Relaxed structures from a DFT study of the Si vacancy at the 90° Shockley partial in Si (Fd-3m)

They can include metastable forms and reference structures, such as a clean host or a free molecule. Learned potentials proposed many of the starting structures, and made any amorphous part.

The defect in the dipole's cell (Si575, charge -1, net moment 1 μB), relaxed in r2SCAN:
575
Lattice="18.8602 -18.9094 0.0129 21.0645 18.9094 -0.0214 0 0 15.3992" pbc="T T T"
Si 21.818 -15.348 0.014
Si 21.733 -12.99 0.011
Si 17.276 -12.211 0.011
Si 23.919 -12.16 0.012
Si 10.546 -9.872 0.014
Si 17.259 -9.844 0.01
Si 23.901 -9.817 0.011
Si 19.488 -9.053 0.011
Si 19.531 -6.692 0.013
Si 26.137 -6.696 0.01
Si 8.26 -5.884 0.007
Si 15.075 -5.898 0.006
Si 21.763 -5.897 0.012
Si 28.348 -5.942 0.032
Si 15.18 -3.531 0.007
Si 21.884 -3.54 0.014
Si 3.67 -2.757 0.011
Si 17.457 -2.756 0.01
Si 24.125 -2.745 0.008
Si 17.762 -0.407 0.019
Si 1.059 0.395 0.011
Si 20.007 0.396 0.005
Si 20.272 2.747 0.014
Si 27.001 2.709 0.014
Si 33.966 2.682 -0.009
Si 7.337 2.792 0
Si 13.748 2.893 0.018
Si 22.522 3.541 0.018
Si 36.185 3.528 -0.012
Si 15.958 3.603 0.01
Si 29.351 5.823 0.027
Si 16.017 5.939 0.007
Si 22.622 5.901 0.01
Si 31.596 6.633 -0.003
Si 18.228 6.71 0.005
Si 24.866 6.677 0.015
Si 24.893 9.044 0.004
Si 18.246 9.057 -0.001
Si 20.454 9.85 -0.004
Si 27.13 9.824 0.01
Si 13.838 9.852 0.002
Si 13.801 12.195 0.009
Si 20.415 12.206 -0.014
Si 27.103 12.202 -0.004
Si 22.625 12.995 -0.012
Si 28.411 -3.603 0.062
Si 30.61 -2.857 0.12
Si 3.331 -0.399 0.07
Si 7.625 0.428 0.069
Si 29.305 3.426 0.055
Si 13.358 0.61 0.267
Si 31.046 -0.609 0.715
Si 11.14 0.615 1.256
Si 33.28 -0.597 1.647
Si 11.725 -3.424 1.806
Si 37.629 0.389 1.847
Si 10.58 2.867 1.76
Si 16.296 -16.154 1.921
Si 18.502 -15.353 1.932
Si 18.41 -12.994 1.932
Si 25.02 -12.959 1.922
Si 13.887 -12.261 1.933
Si 20.62 -12.201 1.934
Si 13.891 -9.867 1.927
Si 20.596 -9.844 1.934
Si 27.187 -9.819 1.909
Si 16.133 -9.065 1.938
Si 29.406 -9.1 1.928
Si 9.43 -9.043 1.941
Si 22.805 -9.043 1.937
Si 29.406 -6.783 1.939
Si 16.174 -6.687 1.941
Si 22.84 -6.691 1.939
Si 9.436 -6.637 1.928
Si 18.424 -5.907 1.94
Si 25.055 -5.909 1.934
Si 11.69 -5.824 1.868
Si 25.15 -3.557 1.944
Si 4.829 -3.535 1.94
Si 18.538 -3.542 1.945
Si 33.739 -2.884 1.907
Si 20.794 -2.75 1.938
Si 14.067 -2.701 1.911
Si 21.061 -0.397 1.937
Si 23.328 0.396 1.908
Si 23.619 2.746 1.944
Si 4.067 2.761 1.928
Si 16.975 2.753 1.94
Si 32.711 3.375 1.923
Si 19.203 3.544 1.942
Si 6.22 3.607 1.903
Si 12.714 3.73 1.923
Si 32.71 5.793 1.917
Si 19.301 5.899 1.931
Si 25.983 5.877 1.941
Si 12.734 6.038 1.929
Si 14.948 6.744 1.927
Si 21.526 6.695 1.934
Si 8.339 6.767 1.863
Si 28.265 9.03 1.939
Si 14.947 9.075 1.923
Si 21.555 9.056 1.925
Si 17.149 9.85 1.92
Si 23.781 9.845 1.927
Si 17.106 12.194 1.906
Si 23.752 12.211 1.917
Si 19.297 12.994 1.906
Si 25.977 13.007 1.921
Si 19.188 15.347 1.885
Si 21.377 16.145 1.895
Si 21.025 18.5 1.886
Si 31.597 -6.016 2.001
Si 27.363 -2.785 1.973
Si 7.054 -2.706 1.952
Si 14.542 -0.372 2.014
Si 27.579 -0.422 1.963
Si 4.466 0.413 1.99
Si 16.765 0.399 1.969
Si 30.363 2.64 2.039
Si 25.903 3.505 1.954
Si 28.246 6.632 1.966
Si 31.58 -3.695 2.052
Si 6.782 -0.34 2.102
Si 29.767 0.341 2.381
Si 11.241 -0.341 3.468
Si 34.245 0.337 3.643
Si 9.465 3.681 3.695
Si 26.089 -9.071 3.842
Si 12.777 -9.032 3.845
Si 12.798 -6.631 3.824
Si 10.664 -2.648 3.755
Si 36.55 -0.416 3.758
Si 1.065 0.4 3.813
Si 33.975 2.701 3.818
Si 13.689 2.783 3.831
Si 36.198 3.528 3.824
Si 9.448 6.006 3.765
Si 18.236 9.037 3.842
Si 20.443 9.839 3.847
Si 20.407 12.197 3.832
Si 27.144 12.253 3.845
Si 16.018 12.957 3.844
Si 22.614 12.987 3.836
Si 22.507 15.345 3.822
Si 18.102 16.147 3.818
Si 19.631 -16.148 3.856
Si 21.819 -15.346 3.863
Si 15.058 -13.014 3.852
Si 21.726 -12.994 3.859
Si 17.281 -12.216 3.857
Si 23.92 -12.196 3.857
Si 10.547 -9.872 3.862
Si 17.262 -9.85 3.858
Si 23.889 -9.852 3.858
Si 19.488 -9.061 3.86
Si 19.527 -6.7 3.862
Si 26.096 -6.744 3.857
Si 28.31 -6.043 3.857
Si 15.062 -5.87 3.865
Si 21.752 -5.904 3.864
Si 8.322 -5.803 3.862
Si 28.331 -3.735 3.874
Si 34.813 -3.608 3.853
Si 15.141 -3.492 3.873
Si 21.861 -3.548 3.866
Si 8.309 -3.387 3.852
Si 3.645 -2.765 3.852
Si 24.087 -2.758 3.867
Si 17.438 -2.743 3.873
Si 3.307 -0.406 3.851
Si 17.741 -0.393 3.935
Si 24.3 -0.403 3.871
Si 13.443 0.425 3.908
Si 20.013 0.396 3.898
Si 26.513 0.37 3.86
Si 20.279 2.749 3.87
Si 26.985 2.701 3.906
Si 7.29 2.892 3.855
Si 22.528 3.542 3.87
Si 15.908 3.552 3.859
Si 29.352 5.824 3.921
Si 15.994 5.905 3.852
Si 22.63 5.906 3.86
Si 31.605 6.632 3.853
Si 18.211 6.686 3.854
Si 24.876 6.688 3.863
Si 11.642 6.768 3.853
Si 11.64 9.087 3.859
Si 24.908 9.063 3.852
Si 13.859 9.807 3.865
Si 27.15 9.86 3.858
Si 13.846 12.126 3.885
Si 30.467 -2.876 3.988
Si 29.32 3.427 3.99
Si 7.695 0.601 4.121
Si 29.896 -0.636 4.548
Si 9.902 0.606 5.123
Si 27.71 -0.619 5.594
Si 10.442 2.85 5.629
Si 11.717 -3.433 5.741
Si 33.419 -0.432 5.674
Si 37.689 0.396 5.678
Si 8.352 6.745 5.715
Si 19.214 15.345 5.744
Si 21.09 18.51 5.725
Si 16.29 -16.155 5.775
Si 18.497 -15.358 5.783
Si 18.407 -12.999 5.786
Si 25.017 -12.947 5.796
Si 13.937 -12.209 5.779
Si 20.617 -12.209 5.787
Si 20.588 -9.853 5.788
Si 13.916 -9.832 5.769
Si 27.193 -9.831 5.762
Si 22.796 -9.06 5.784
Si 29.399 -9.069 5.793
Si 9.43 -9.049 5.789
Si 16.152 -9.048 5.782
Si 16.188 -6.68 5.781
Si 22.823 -6.714 5.79
Si 29.399 -6.748 5.802
Si 9.436 -6.646 5.784
Si 31.608 -6.019 5.814
Si 18.434 -5.904 5.787
Si 25.033 -5.944 5.785
Si 11.685 -5.831 5.764
Si 31.586 -3.701 5.845
Si 25.1 -3.609 5.795
Si 4.808 -3.548 5.773
Si 18.547 -3.545 5.79
Si 27.309 -2.905 5.787
Si 33.703 -2.797 5.755
Si 7.021 -2.707 5.767
Si 14.031 -2.695 5.823
Si 20.798 -2.749 5.796
Si 21.089 -0.4 5.82
Si 4.292 0.404 5.811
Si 23.33 0.401 5.827
Si 4.066 2.771 5.778
Si 16.962 2.751 5.792
Si 23.614 2.752 5.804
Si 19.197 3.537 5.792
Si 25.889 3.522 5.816
Si 32.853 3.503 5.781
Si 6.226 3.627 5.798
Si 12.657 3.582 5.758
Si 12.702 5.927 5.765
Si 19.297 5.897 5.782
Si 25.978 5.89 5.797
Si 32.781 5.877 5.772
Si 14.918 6.686 5.78
Si 21.525 6.689 5.784
Si 28.235 6.656 5.824
Si 14.941 9.023 5.786
Si 28.26 9.045 5.79
Si 21.552 9.051 5.774
Si 17.146 9.813 5.768
Si 23.778 9.837 5.776
Si 17.122 12.155 5.754
Si 23.743 12.203 5.764
Si 19.305 12.987 5.758
Si 25.966 12.997 5.766
Si 21.399 16.148 5.752
Si 6.509 -0.373 5.878
Si 16.615 0.406 5.864
Si 30.632 2.676 5.89
Si 14.285 -0.334 5.955
Si 31.246 0.371 6.132
Si 9.808 -0.373 7.31
Si 34.816 -3.638 7.65
Si 10.409 -2.681 7.596
Si 36.72 -0.411 7.635
Si 26.847 0.318 7.64
Si 34.519 0.371 7.564
Si 9.46 3.675 7.589
Si 9.438 5.999 7.644
Si 19.626 -16.15 7.713
Si 21.816 -15.35 7.716
Si 15.068 -12.998 7.71
Si 21.731 -12.992 7.713
Si 17.289 -12.203 7.714
Si 23.918 -12.162 7.714
Si 10.55 -9.87 7.715
Si 17.265 -9.837 7.713
Si 23.9 -9.82 7.712
Si 12.786 -9.054 7.697
Si 19.491 -9.05 7.714
Si 26.107 -9.037 7.689
Si 12.82 -6.667 7.676
Si 19.531 -6.689 7.718
Si 26.135 -6.698 7.707
Si 8.258 -5.883 7.707
Si 15.079 -5.895 7.709
Si 21.76 -5.897 7.718
Si 28.348 -5.932 7.724
Si 28.405 -3.59 7.739
Si 8.182 -3.509 7.695
Si 15.184 -3.528 7.711
Si 21.874 -3.537 7.724
Si 3.67 -2.755 7.715
Si 17.463 -2.754 7.719
Si 24.11 -2.747 7.722
Si 17.775 -0.405 7.737
Si 24.513 -0.408 7.69
Si 1.052 0.394 7.726
Si 20.027 0.393 7.739
Si 20.275 2.746 7.722
Si 27.053 2.682 7.697
Si 34.01 2.702 7.708
Si 7.333 2.792 7.7
Si 13.746 2.893 7.72
Si 22.525 3.538 7.73
Si 36.215 3.546 7.695
Si 15.956 3.604 7.713
Si 29.37 5.796 7.731
Si 16.016 5.94 7.711
Si 22.623 5.899 7.715
Si 31.608 6.636 7.699
Si 11.643 6.744 7.685
Si 18.227 6.71 7.707
Si 24.867 6.675 7.721
Si 24.892 9.044 7.707
Si 11.642 9.068 7.694
Si 18.246 9.057 7.701
Si 13.854 9.813 7.708
Si 27.127 9.83 7.713
Si 20.453 9.851 7.698
Si 13.836 12.14 7.724
Si 20.415 12.207 7.689
Si 27.1 12.206 7.696
Si 16.024 12.937 7.667
Si 22.624 12.998 7.691
Si 22.526 15.358 7.685
Si 18.106 16.134 7.664
Si 30.628 -2.879 7.8
Si 3.325 -0.397 7.778
Si 7.618 0.427 7.767
Si 29.369 3.388 7.789
Si 13.355 0.61 7.968
Si 31.147 -0.63 8.271
Si 11.136 0.614 8.954
Si 33.331 -0.622 9.298
Si 11.724 -3.424 9.506
Si 10.577 2.866 9.46
Si 16.302 -16.152 9.638
Si 18.506 -15.35 9.64
Si 18.414 -12.992 9.638
Si 25.022 -12.956 9.625
Si 13.89 -12.26 9.633
Si 20.623 -12.199 9.638
Si 13.895 -9.866 9.628
Si 20.6 -9.842 9.637
Si 27.189 -9.812 9.612
Si 16.135 -9.062 9.64
Si 29.403 -9.081 9.631
Si 9.432 -9.043 9.64
Si 22.809 -9.039 9.639
Si 29.406 -6.759 9.641
Si 16.179 -6.684 9.645
Si 22.849 -6.689 9.641
Si 9.436 -6.637 9.627
Si 18.429 -5.903 9.646
Si 25.063 -5.904 9.635
Si 11.69 -5.824 9.569
Si 25.164 -3.556 9.642
Si 4.827 -3.533 9.644
Si 33.75 -2.908 9.581
Si 14.066 -2.701 9.613
Si 23.436 0.381 9.648
Si 37.651 0.392 9.618
Si 23.648 2.738 9.642
Si 4.067 2.763 9.631
Si 16.974 2.755 9.643
Si 32.713 3.366 9.624
Si 19.201 3.546 9.644
Si 25.937 3.479 9.642
Si 6.22 3.61 9.605
Si 12.712 3.729 9.623
Si 32.718 5.784 9.616
Si 19.299 5.902 9.634
Si 25.997 5.859 9.634
Si 12.733 6.037 9.632
Si 14.948 6.741 9.636
Si 21.524 6.697 9.635
Si 8.339 6.773 9.565
Si 28.268 9.026 9.633
Si 14.95 9.07 9.641
Si 21.554 9.058 9.626
Si 17.149 9.849 9.624
Si 23.78 9.847 9.627
Si 17.108 12.192 9.616
Si 23.751 12.212 9.619
Si 19.3 12.992 9.614
Si 25.976 13.009 9.623
Si 19.196 15.343 9.601
Si 21.382 16.146 9.608
Si 21.04 18.502 9.626
Si 31.609 -6.031 9.678
Si 31.588 -3.719 9.737
Si 18.548 -3.538 9.654
Si 27.373 -2.785 9.667
Si 7.053 -2.705 9.653
Si 20.808 -2.746 9.655
Si 27.764 -0.461 9.67
Si 14.539 -0.373 9.715
Si 21.129 -0.399 9.66
Si 4.463 0.414 9.696
Si 16.76 0.401 9.673
Si 30.423 2.49 9.749
Si 28.255 6.626 9.654
Si 6.78 -0.339 9.804
Si 30.021 0.067 10.151
Si 11.238 -0.342 11.165
Si 34.107 0.295 11.378
Si 9.466 3.684 11.395
Si 12.776 -9.035 11.544
Si 26.108 -9.033 11.543
Si 12.797 -6.634 11.524
Si 10.662 -2.649 11.454
Si 30.543 -2.571 11.501
Si 36.472 -0.427 11.487
Si 1.077 0.404 11.539
Si 33.948 2.673 11.524
Si 13.688 2.783 11.53
Si 36.176 3.513 11.531
Si 9.448 6.009 11.465
Si 31.604 6.628 11.544
Si 18.234 9.04 11.547
Si 24.911 9.058 11.546
Si 20.443 9.839 11.549
Si 20.406 12.196 11.539
Si 27.145 12.25 11.543
Si 16.005 12.961 11.548
Si 22.614 12.986 11.541
Si 22.508 15.343 11.532
Si 18.083 16.147 11.523
Si 19.637 -16.144 11.564
Si 21.825 -15.338 11.567
Si 15.047 -13.027 11.555
Si 21.735 -12.984 11.562
Si 17.274 -12.221 11.56
Si 23.929 -12.18 11.559
Si 10.549 -9.876 11.559
Si 17.262 -9.853 11.56
Si 23.908 -9.83 11.559
Si 19.491 -9.058 11.561
Si 19.54 -6.696 11.564
Si 26.141 -6.693 11.556
Si 15.06 -5.871 11.566
Si 21.769 -5.894 11.567
Si 28.351 -5.94 11.559
Si 8.322 -5.804 11.561
Si 28.462 -3.605 11.556
Si 34.792 -3.607 11.552
Si 15.14 -3.493 11.573
Si 21.899 -3.537 11.575
Si 8.309 -3.388 11.551
Si 3.645 -2.766 11.558
Si 17.437 -2.743 11.574
Si 24.14 -2.743 11.579
Si 3.315 -0.406 11.565
Si 17.745 -0.394 11.63
Si 24.493 -0.403 11.612
Si 26.8 0.342 11.639
Si 13.436 0.425 11.605
Si 20.023 0.395 11.589
Si 20.285 2.748 11.565
Si 27.03 2.698 11.599
Si 7.291 2.893 11.555
Si 29.341 3.406 11.639
Si 22.538 3.538 11.56
Si 15.905 3.554 11.562
Si 29.363 5.806 11.595
Si 15.993 5.906 11.559
Si 22.634 5.903 11.555
Si 18.209 6.689 11.555
Si 24.881 6.681 11.552
Si 11.641 6.774 11.552
Si 11.636 9.094 11.557
Si 13.851 9.826 11.573
Si 27.152 9.857 11.552
Si 13.824 12.151 11.595
Si 7.698 0.603 11.82
Si 9.904 0.607 12.823
Si 33.035 -0.496 13.332
Si 10.444 2.851 13.328
Si 31.495 -3.573 13.445
Si 11.715 -3.435 13.439
Si 33.655 -2.792 13.446
Si 37.644 0.387 13.38
Si 8.355 6.753 13.414
Si 19.196 15.346 13.447
Si 21.063 18.507 13.431
Si 16.279 -16.16 13.475
Si 18.491 -15.358 13.485
Si 18.408 -12.997 13.486
Si 25.021 -12.942 13.496
Si 13.905 -12.24 13.478
Si 20.62 -12.2 13.487
Si 13.901 -9.854 13.467
Si 20.601 -9.839 13.487
Si 27.196 -9.822 13.46
Si 9.43 -9.051 13.485
Si 16.141 -9.061 13.481
Si 29.398 -9.054 13.488
Si 22.814 -9.035 13.482
Si 16.184 -6.689 13.479
Si 22.863 -6.679 13.489
Si 29.394 -6.73 13.494
Si 9.435 -6.648 13.482
Si 18.432 -5.909 13.485
Si 25.084 -5.884 13.484
Si 31.567 -5.922 13.496
Si 11.684 -5.833 13.462
Si 4.813 -3.551 13.473
Si 18.55 -3.548 13.486
Si 25.219 -3.531 13.496
Si 27.466 -2.777 13.498
Si 7.024 -2.708 13.467
Si 14.027 -2.696 13.521
Si 20.805 -2.75 13.489
Si 28.072 -0.478 13.515
Si 21.104 -0.401 13.5
Si 4.307 0.408 13.514
Si 23.354 0.398 13.49
Si 16.962 2.749 13.488
Si 4.073 2.773 13.478
Si 23.619 2.751 13.494
Si 32.78 3.437 13.475
Si 19.198 3.538 13.484
Si 25.892 3.523 13.495
Si 6.231 3.632 13.498
Si 12.658 3.583 13.456
Si 32.739 5.831 13.468
Si 12.702 5.929 13.462
Si 19.298 5.898 13.479
Si 25.977 5.889 13.487
Si 28.236 6.65 13.5
Si 14.914 6.697 13.483
Si 21.526 6.688 13.479
Si 14.932 9.038 13.49
Si 21.554 9.049 13.472
Si 28.26 9.039 13.482
Si 17.139 9.82 13.471
Si 23.781 9.834 13.472
Si 17.109 12.163 13.458
Si 23.747 12.199 13.463
Si 19.295 12.988 13.46
Si 25.969 12.993 13.465
Si 21.385 16.146 13.455
Si 6.519 -0.374 13.58
Si 14.278 -0.335 13.65
Si 16.606 0.406 13.552
Si 30.523 2.595 13.572
Si 30.632 0.208 13.89
Si 9.813 -0.373 15.011
Si 34.313 0.331 15.178
Si 34.77 -3.625 15.35
Si 10.41 -2.681 15.295
Si 36.585 -0.417 15.29
Si 26.763 0.352 15.334
Si 9.463 3.677 15.287
Si 9.44 6.001 15.341
Si 19.628 -16.15 15.408
Si 15.05 -13.013 15.405
Si 12.782 -9.058 15.394
Si 26.108 -9.035 15.387
Si 12.818 -6.67 15.373
Si 8.185 -3.51 15.394
Si 24.456 -0.402 15.386
Si 11.645 6.745 15.381
Si 11.64 9.069 15.384
Si 16.003 12.95 15.369
Si 22.525 15.354 15.379
Si 18.067 16.14 15.356
